Relaxed structures from a DFT study of the etch step (*O)4Si + HF(g) + H2O(g) → (*O)3SiF + *OH + H2O(g) (HF breaking the Si-O back bond, with H2O as the proton's relay) on bare α-quartz SiO2(0001), closed by siloxane bridges

They can include metastable forms, forms that only their symmetry keeps from distorting, and reference structures, such as a clean host or a free molecule. Many lattices were held, and may come from another functional. Learned potentials proposed many of the starting structures, and made any amorphous part.

A slab (1 F, 17 H, 78 O and 35 Si atoms), relaxed in r2SCAN+rVV10 with the first 56 atoms held:
131
Lattice="12.8783 0 0 -6.4392 11.153 0 0 0 25" pbc="T T F"
O 4.898 0.035 6
H 0.004 0.703 6.009
O 0.299 1.628 6
H 8.283 2.296 6.009
O 8.578 3.221 6
H 3.683 3.89 6.009
O 3.978 4.815 6
H -0.916 5.483 6.009
O -0.621 6.408 6
H 7.363 7.076 6.009
O 7.658 8.001 6
H 2.764 8.669 6.009
O 3.058 9.595 6
H -1.836 10.263 6.009
H 6.634 0.006 6.192
H 2.035 1.599 6.192
H 10.314 3.192 6.192
H 5.714 4.786 6.192
H 1.115 6.379 6.192
H -3.484 7.972 6.192
H 4.794 9.565 6.192
O 7.541 0.274 6.441
O 2.942 1.867 6.441
O -1.658 3.46 6.441
O 6.621 5.053 6.441
O 2.022 6.647 6.441
O -2.578 8.24 6.441
O 5.701 9.833 6.441
Si 4.106 0.968 7.098
Si -0.493 2.562 7.098
Si 7.786 4.155 7.098
Si 3.187 5.748 7.098
Si -1.413 7.341 7.098
Si 6.866 8.935 7.098
Si 2.267 10.528 7.098
O 9.677 0.513 7.697
O 5.077 2.107 7.697
O 0.478 3.7 7.697
O 8.757 5.293 7.697
O 4.157 6.887 7.697
O -0.442 8.48 7.697
O -5.042 10.073 7.697
O -0.869 1.538 8.291
O 7.41 3.131 8.291
O 2.81 4.724 8.291
O -1.789 6.317 8.291
O 6.49 7.911 8.291
O 1.891 9.504 8.291
O -2.709 11.097 8.291
Si 10.744 0.739 8.89
Si 6.144 2.333 8.89
Si 1.545 3.926 8.89
Si -3.054 5.519 8.89
Si 5.225 7.113 8.89
Si 0.625 8.706 8.89
Si -3.974 10.299 8.89
O 1.031 7.25 9.445
O 6.539 0.875 9.451
O 1.946 2.471 9.452
O 10.228 4.066 9.454
O 5.624 5.657 9.451
O -3.581 8.842 9.453
O 4.705 10.437 9.452
O 10.153 1.572 10.134
O 5.562 3.167 10.14
O 0.953 4.759 10.135
O -3.644 6.35 10.138
O 4.633 7.943 10.136
O 0.034 9.535 10.137
O -4.561 11.131 10.137
Si 1.86 1.482 10.718
Si 10.14 3.074 10.719
Si 5.541 4.671 10.717
Si 0.942 6.264 10.71
Si -3.66 7.852 10.716
Si 4.62 9.447 10.716
Si 0.019 11.039 10.716
O 8.808 3.181 11.646
O 7.702 0.247 11.684
O 0.545 1.586 11.662
O 3.105 1.841 11.687
O -1.508 3.427 11.701
O 4.228 4.774 11.667
O 6.782 5.047 11.687
O -0.378 6.384 11.65
O 2.183 6.621 11.683
O 7.908 7.947 11.673
O -2.418 8.221 11.685
O 3.306 9.555 11.664
O 5.866 9.796 11.685
O -1.295 11.143 11.665
Si 7.829 0.323 13.299
Si 0.496 1.433 13.289
Si 3.221 1.913 13.304
Si 8.774 3.031 13.27
Si -1.375 3.499 13.326
Si 4.175 4.62 13.293
Si 6.898 5.101 13.302
Si -0.412 6.208 13.273
Si 2.304 6.697 13.3
Si 7.861 7.805 13.297
Si -2.289 8.291 13.297
Si 3.265 9.404 13.291
Si 5.99 9.88 13.301
Si -1.336 10.997 13.291
O 8.86 1.483 13.695
O 4.254 3.07 13.709
O -0.33 4.661 13.676
O 7.936 6.252 13.733
O 3.338 7.851 13.704
O -1.258 9.442 13.707
O -5.851 11.031 13.698
O -0.862 2.068 13.84
O 7.428 3.683 13.846
O 2.829 5.279 13.849
O -1.771 6.858 13.84
O 3.754 0.495 13.851
O 6.374 0.601 13.931
O 1.766 2.193 13.93
O 10.032 3.814 13.907
O 5.447 5.379 13.937
O 0.845 6.981 13.92
O -3.74 8.548 13.944
O 6.516 8.461 13.855
O 1.918 10.06 13.85
O 4.537 10.158 13.932
H -2.901 5.981 15.413
F -1.256 3.74 16.287
O -2.878 5.714 16.343
H -1.87 4.47 16.375
H 9.101 5.439 16.55

A slab (1 F, 17 H, 78 O and 35 Si atoms), relaxed in r2SCAN+rVV10 with the first 56 atoms held:
131
Lattice="12.8783 0 0 -6.4392 11.153 0 0 0 25" pbc="T T F"
O 4.898 0.035 6
H 0.004 0.703 6.009
O 0.299 1.628 6
H 8.283 2.296 6.009
O 8.578 3.221 6
H 3.683 3.89 6.009
O 3.978 4.815 6
H -0.916 5.483 6.009
O -0.621 6.408 6
H 7.363 7.076 6.009
O 7.658 8.001 6
H 2.764 8.669 6.009
O 3.058 9.595 6
H -1.836 10.263 6.009
H 6.634 0.006 6.192
H 2.035 1.599 6.192
H 10.314 3.192 6.192
H 5.714 4.786 6.192
H 1.115 6.379 6.192
H -3.484 7.972 6.192
H 4.794 9.565 6.192
O 7.541 0.274 6.441
O 2.942 1.867 6.441
O -1.658 3.46 6.441
O 6.621 5.053 6.441
O 2.022 6.647 6.441
O -2.578 8.24 6.441
O 5.701 9.833 6.441
Si 4.106 0.968 7.098
Si -0.493 2.562 7.098
Si 7.786 4.155 7.098
Si 3.187 5.748 7.098
Si -1.413 7.341 7.098
Si 6.866 8.935 7.098
Si 2.267 10.528 7.098
O 9.677 0.513 7.697
O 5.077 2.107 7.697
O 0.478 3.7 7.697
O 8.757 5.293 7.697
O 4.157 6.887 7.697
O -0.442 8.48 7.697
O -5.042 10.073 7.697
O -0.869 1.538 8.291
O 7.41 3.131 8.291
O 2.81 4.724 8.291
O -1.789 6.317 8.291
O 6.49 7.911 8.291
O 1.891 9.504 8.291
O -2.709 11.097 8.291
Si 10.744 0.739 8.89
Si 6.144 2.333 8.89
Si 1.545 3.926 8.89
Si -3.054 5.519 8.89
Si 5.225 7.113 8.89
Si 0.625 8.706 8.89
Si -3.974 10.299 8.89
O 1.036 7.252 9.446
O 4.707 10.437 9.45
O 6.539 0.877 9.453
O 1.953 2.473 9.451
O 10.229 4.069 9.461
O 5.616 5.656 9.453
O -3.577 8.846 9.456
O 10.155 1.574 10.134
O 5.555 3.166 10.137
O 0.952 4.758 10.135
O -3.648 6.355 10.133
O 4.633 7.945 10.135
O 0.033 9.536 10.135
O -4.563 11.134 10.136
Si 1.864 1.483 10.712
Si 10.14 3.075 10.725
Si 5.539 4.668 10.718
Si 0.944 6.263 10.709
Si -3.659 7.854 10.719
Si 4.622 9.448 10.714
Si 0.019 11.038 10.717
O 7.701 0.242 11.685
O 0.552 1.596 11.66
O 3.105 1.843 11.688
O 8.812 3.179 11.654
O -1.506 3.419 11.709
O 4.224 4.762 11.672
O 6.777 5.041 11.687
O -0.367 6.392 11.654
O 2.193 6.608 11.68
O 7.908 7.957 11.67
O -2.415 8.215 11.687
O 3.309 9.558 11.663
O 5.868 9.802 11.682
O -1.296 11.143 11.666
Si 7.831 0.323 13.301
Si 0.491 1.429 13.28
Si 3.235 1.904 13.3
Si 8.778 3.032 13.282
Si -1.38 3.509 13.335
Si 4.188 4.621 13.296
Si 6.909 5.1 13.304
Si -0.412 6.211 13.277
Si 2.312 6.701 13.291
Si 7.868 7.803 13.296
Si -2.287 8.279 13.303
Si 3.27 9.409 13.289
Si 5.995 9.874 13.298
Si -1.331 10.985 13.292
O 8.863 1.479 13.696
O 4.242 3.072 13.73
O -0.306 4.656 13.658
O 7.942 6.252 13.712
O 3.345 7.853 13.698
O -1.253 9.435 13.707
O -5.846 11.032 13.69
O 7.419 3.672 13.837
O -1.759 6.858 13.843
O 3.758 0.489 13.851
O 6.375 0.598 13.932
O -0.844 2.081 13.855
O 1.773 2.186 13.936
O 10.035 3.807 13.921
O 2.84 5.284 13.864
O 5.454 5.38 13.938
O 0.86 6.965 13.932
O 6.52 8.46 13.853
O -3.739 8.561 13.937
O 1.921 10.058 13.851
O 4.543 10.162 13.929
H 1.602 3.321 15.51
H 1.735 4.762 15.979
F -1.121 3.829 16.257
H -0.166 3.883 16.338
O 1.417 3.899 16.266

A slab (1 F, 17 H, 78 O and 35 Si atoms), relaxed in r2SCAN+rVV10 with the first 56 atoms held:
131
Lattice="12.8783 0 0 -6.4392 11.153 0 0 0 25" pbc="T T F"
O 4.898 0.035 6
H 0.004 0.703 6.009
O 0.299 1.628 6
H 8.283 2.296 6.009
O 8.578 3.221 6
H 3.683 3.89 6.009
O 3.978 4.815 6
H -0.916 5.483 6.009
O -0.621 6.408 6
H 7.363 7.076 6.009
O 7.658 8.001 6
H 2.764 8.669 6.009
O 3.058 9.595 6
H -1.836 10.263 6.009
H 6.634 0.006 6.192
H 2.035 1.599 6.192
H 10.314 3.192 6.192
H 5.714 4.786 6.192
H 1.115 6.379 6.192
H -3.484 7.972 6.192
H 4.794 9.565 6.192
O 7.541 0.274 6.441
O 2.942 1.867 6.441
O -1.658 3.46 6.441
O 6.621 5.053 6.441
O 2.022 6.647 6.441
O -2.578 8.24 6.441
O 5.701 9.833 6.441
Si 4.106 0.968 7.098
Si -0.493 2.562 7.098
Si 7.786 4.155 7.098
Si 3.187 5.748 7.098
Si -1.413 7.341 7.098
Si 6.866 8.935 7.098
Si 2.267 10.528 7.098
O 9.677 0.513 7.697
O 5.077 2.107 7.697
O 0.478 3.7 7.697
O 8.757 5.293 7.697
O 4.157 6.887 7.697
O -0.442 8.48 7.697
O -5.042 10.073 7.697
O -0.869 1.538 8.291
O 7.41 3.131 8.291
O 2.81 4.724 8.291
O -1.789 6.317 8.291
O 6.49 7.911 8.291
O 1.891 9.504 8.291
O -2.709 11.097 8.291
Si 10.744 0.739 8.89
Si 6.144 2.333 8.89
Si 1.545 3.926 8.89
Si -3.054 5.519 8.89
Si 5.225 7.113 8.89
Si 0.625 8.706 8.89
Si -3.974 10.299 8.89
O 10.223 4.062 9.448
O -3.582 8.84 9.446
O 6.547 0.88 9.453
O 1.946 2.472 9.454
O 5.628 5.66 9.455
O 1.021 7.252 9.456
O 4.711 10.44 9.453
O 10.146 1.57 10.133
O 5.557 3.167 10.136
O 0.952 4.76 10.133
O -3.641 6.349 10.139
O 4.635 7.947 10.134
O 0.036 9.542 10.134
O -4.559 11.132 10.138
Si 1.867 1.482 10.719
Si 10.14 3.072 10.709
Si 5.544 4.669 10.718
Si 0.941 6.262 10.723
Si -3.656 7.854 10.713
Si 4.625 9.449 10.716
Si 0.025 11.042 10.717
O 5.153 -0.001 11.667
O 7.71 0.25 11.685
O 0.553 1.586 11.668
O 3.11 1.841 11.689
O 8.826 3.185 11.659
O -1.496 3.423 11.68
O 4.235 4.774 11.67
O 6.792 5.025 11.687
O -0.364 6.371 11.679
O 2.197 6.614 11.679
O 7.91 7.95 11.666
O -2.412 8.229 11.674
O 3.313 9.564 11.663
O 5.872 9.8 11.685
Si 7.836 0.318 13.301
Si 0.511 1.431 13.294
Si 3.235 1.913 13.306
Si 8.791 3.026 13.28
Si -1.353 3.505 13.292
Si 4.186 4.623 13.295
Si 6.912 5.101 13.301
Si -0.4 6.216 13.314
Si 2.316 6.699 13.297
Si 7.871 7.81 13.291
Si -2.282 8.288 13.29
Si 3.273 9.402 13.289
Si 5.995 9.877 13.301
Si -1.327 10.994 13.292
O 8.869 1.479 13.703
O 4.266 3.071 13.71
O -0.317 4.654 13.683
O 7.955 6.252 13.713
O 3.36 7.849 13.692
O -1.247 9.439 13.699
O -5.849 11.032 13.706
O -0.842 2.085 13.848
O -1.781 6.855 13.824
O 3.765 0.496 13.854
O 6.384 0.6 13.934
O 1.78 2.19 13.936
O 7.457 3.693 13.863
O 10.063 3.794 13.926
O 2.841 5.281 13.852
O 5.463 5.378 13.936
O 0.867 7 13.919
O 6.522 8.458 13.85
O -3.735 8.565 13.929
O 1.927 10.057 13.852
O 4.543 10.162 13.932
H 9.592 5.611 15.346
O -3.106 5.745 16.287
F -0.567 5.998 16.288
H -1.519 5.927 16.355
H 9.483 4.933 16.716

A slab (1 F, 17 H, 78 O and 35 Si atoms), relaxed in r2SCAN+rVV10 with the first 56 atoms held:
131
Lattice="12.8783 0 0 -6.4392 11.153 0 0 0 25" pbc="T T F"
O 4.898 0.035 6
H 0.004 0.703 6.009
O 0.299 1.628 6
H 8.283 2.296 6.009
O 8.578 3.221 6
H 3.683 3.89 6.009
O 3.978 4.815 6
H -0.916 5.483 6.009
O -0.621 6.408 6
H 7.363 7.076 6.009
O 7.658 8.001 6
H 2.764 8.669 6.009
O 3.058 9.595 6
H -1.836 10.263 6.009
H 6.634 0.006 6.192
H 2.035 1.599 6.192
H 10.314 3.192 6.192
H 5.714 4.786 6.192
H 1.115 6.379 6.192
H -3.484 7.972 6.192
H 4.794 9.565 6.192
O 7.541 0.274 6.441
O 2.942 1.867 6.441
O -1.658 3.46 6.441
O 6.621 5.053 6.441
O 2.022 6.647 6.441
O -2.578 8.24 6.441
O 5.701 9.833 6.441
Si 4.106 0.968 7.098
Si -0.493 2.562 7.098
Si 7.786 4.155 7.098
Si 3.187 5.748 7.098
Si -1.413 7.341 7.098
Si 6.866 8.935 7.098
Si 2.267 10.528 7.098
O 9.677 0.513 7.697
O 5.077 2.107 7.697
O 0.478 3.7 7.697
O 8.757 5.293 7.697
O 4.157 6.887 7.697
O -0.442 8.48 7.697
O -5.042 10.073 7.697
O -0.869 1.538 8.291
O 7.41 3.131 8.291
O 2.81 4.724 8.291
O -1.789 6.317 8.291
O 6.49 7.911 8.291
O 1.891 9.504 8.291
O -2.709 11.097 8.291
Si 10.744 0.739 8.89
Si 6.144 2.333 8.89
Si 1.545 3.926 8.89
Si -3.054 5.519 8.89
Si 5.225 7.113 8.89
Si 0.625 8.706 8.89
Si -3.974 10.299 8.89
O 1.952 2.47 9.442
O 4.701 10.434 9.448
O 6.543 0.878 9.454
O 10.22 4.065 9.457
O 5.624 5.658 9.453
O 1.027 7.252 9.452
O -3.577 8.844 9.453
O 10.167 1.573 10.141
O 5.553 3.166 10.135
O 0.959 4.758 10.138
O -3.647 6.353 10.135
O 4.629 7.944 10.135
O 0.035 9.538 10.136
O -4.561 11.131 10.136
Si 1.865 1.483 10.707
Si 10.145 3.077 10.726
Si 5.539 4.668 10.716
Si 0.944 6.262 10.717
Si -3.66 7.854 10.717
Si 4.615 9.447 10.711
Si 0.016 11.04 10.716
O 0.544 1.59 11.642
O 7.699 0.246 11.688
O 3.105 1.843 11.681
O 8.817 3.161 11.661
O -1.508 3.453 11.706
O 4.226 4.773 11.665
O 6.783 5.027 11.685
O -0.369 6.376 11.664
O 2.189 6.625 11.685
O 7.904 7.959 11.666
O -2.418 8.216 11.687
O 3.303 9.561 11.664
O 5.857 9.803 11.683
O -1.296 11.147 11.666
Si 7.817 0.322 13.301
Si 0.498 1.437 13.266
Si 3.218 1.919 13.298
Si 8.777 3.029 13.287
Si -1.376 3.512 13.333
Si 4.18 4.622 13.291
Si 6.904 5.098 13.302
Si -0.412 6.21 13.291
Si 2.308 6.697 13.302
Si 7.862 7.804 13.292
Si -2.292 8.281 13.303
Si 3.263 9.404 13.286
Si 5.994 9.881 13.295
Si -1.348 10.994 13.291
O 8.851 1.475 13.723
O 4.252 3.071 13.708
O -0.322 4.658 13.693
O 7.935 6.253 13.708
O 3.343 7.856 13.705
O -1.265 9.444 13.709
O -5.853 11.039 13.69
O 3.745 0.5 13.848
O -0.874 2.053 13.807
O 7.424 3.675 13.846
O -1.762 6.864 13.846
O 6.512 8.464 13.85
O 6.365 0.597 13.936
O 1.759 2.203 13.914
O 10.037 3.791 13.934
O 2.836 5.282 13.853
O 5.451 5.38 13.934
O 0.855 6.981 13.93
O -3.746 8.561 13.935
O 1.925 10.067 13.862
O 4.535 10.175 13.931
H 10.654 0.679 15.449
F -1.129 3.399 16.248
O 10.738 1.045 16.34
H 11.377 2.52 16.316
H 9.853 1.021 16.717

A slab (1 F, 15 H, 77 O and 35 Si atoms), relaxed in r2SCAN+rVV10 with the first 56 atoms held:
128
Lattice="12.8783 0 0 -6.4392 11.153 0 0 0 25" pbc="T T F"
O 4.898 0.035 6
H 0.004 0.703 6.009
O 0.299 1.628 6
H 8.283 2.296 6.009
O 8.578 3.221 6
H 3.683 3.89 6.009
O 3.978 4.815 6
H -0.916 5.483 6.009
O -0.621 6.408 6
H 7.363 7.076 6.009
O 7.658 8.001 6
H 2.764 8.669 6.009
O 3.058 9.595 6
H -1.836 10.263 6.009
H 6.634 0.006 6.192
H 2.035 1.599 6.192
H 10.314 3.192 6.192
H 5.714 4.786 6.192
H 1.115 6.379 6.192
H -3.484 7.972 6.192
H 4.794 9.565 6.192
O 7.541 0.274 6.441
O 2.942 1.867 6.441
O -1.658 3.46 6.441
O 6.621 5.053 6.441
O 2.022 6.647 6.441
O -2.578 8.24 6.441
O 5.701 9.833 6.441
Si 4.106 0.968 7.098
Si -0.493 2.562 7.098
Si 7.786 4.155 7.098
Si 3.187 5.748 7.098
Si -1.413 7.341 7.098
Si 6.866 8.935 7.098
Si 2.267 10.528 7.098
O 9.677 0.513 7.697
O 5.077 2.107 7.697
O 0.478 3.7 7.697
O 8.757 5.293 7.697
O 4.157 6.887 7.697
O -0.442 8.48 7.697
O -5.042 10.073 7.697
O -0.869 1.538 8.291
O 7.41 3.131 8.291
O 2.81 4.724 8.291
O -1.789 6.317 8.291
O 6.49 7.911 8.291
O 1.891 9.504 8.291
O -2.709 11.097 8.291
Si 10.744 0.739 8.89
Si 6.144 2.333 8.89
Si 1.545 3.926 8.89
Si -3.054 5.519 8.89
Si 5.225 7.113 8.89
Si 0.625 8.706 8.89
Si -3.974 10.299 8.89
O 1.962 2.473 9.441
O 5.592 5.641 9.427
O 1.07 7.247 9.395
O 6.523 0.872 9.463
O 10.285 4.101 9.52
O -3.596 8.845 9.464
O 4.689 10.432 9.451
O 10.182 1.591 10.14
O 5.561 3.163 10.144
O 0.949 4.759 10.131
O -3.664 6.36 10.124
O 4.617 7.933 10.133
O 0.024 9.521 10.139
O -4.583 11.133 10.124
Si 1.837 1.483 10.701
Si 5.488 4.671 10.7
Si 0.95 6.278 10.667
Si -3.675 7.852 10.725
Si 4.606 9.437 10.709
Si -0.005 11.024 10.718
Si 10.136 3.081 10.769
O 8.654 3.183 11.497
O 0.499 1.621 11.607
O 4.166 4.738 11.643
O -0.393 6.465 11.552
O 2.184 6.638 11.65
O 7.683 0.218 11.688
O 3.076 1.808 11.688
O 6.702 5.123 11.675
O 7.904 7.912 11.701
O -2.442 8.25 11.693
O 3.301 9.558 11.67
O 5.865 9.756 11.666
O -1.311 11.122 11.678
O -1.741 3.372 11.974
Si 8.56 3.025 13.086
Si 0.441 1.428 13.23
Si -0.419 6.206 13.163
Si 7.812 0.31 13.298
Si 3.171 1.895 13.305
Si 4.083 4.612 13.271
Si 6.776 5.134 13.287
Si 2.267 6.719 13.268
Si 7.852 7.77 13.324
Si -2.3 8.254 13.307
Si 3.279 9.406 13.296
Si 6.007 9.864 13.276
Si -1.364 10.974 13.305
O -0.24 4.653 13.452
O 8.804 1.542 13.632
O -5.822 11.019 13.612
O 4.184 3.072 13.715
Si -1.39 3.521 13.67
O 7.246 3.65 13.743
O 3.315 7.852 13.705
O -1.29 9.423 13.736
O -0.927 1.966 13.829
O 9.753 3.983 13.803
O 2.743 5.282 13.819
O 7.859 6.213 13.769
O -1.784 6.799 13.775
O 0.8 7.029 13.843
O 3.736 0.493 13.865
O 6.36 0.574 13.938
O 1.707 2.184 13.899
O 5.334 5.408 13.924
O 6.515 8.454 13.868
O 1.957 10.093 13.887
O 4.56 10.153 13.923
O -3.744 8.486 13.982
H 9.589 4.27 14.719
F -1.471 3.776 15.312
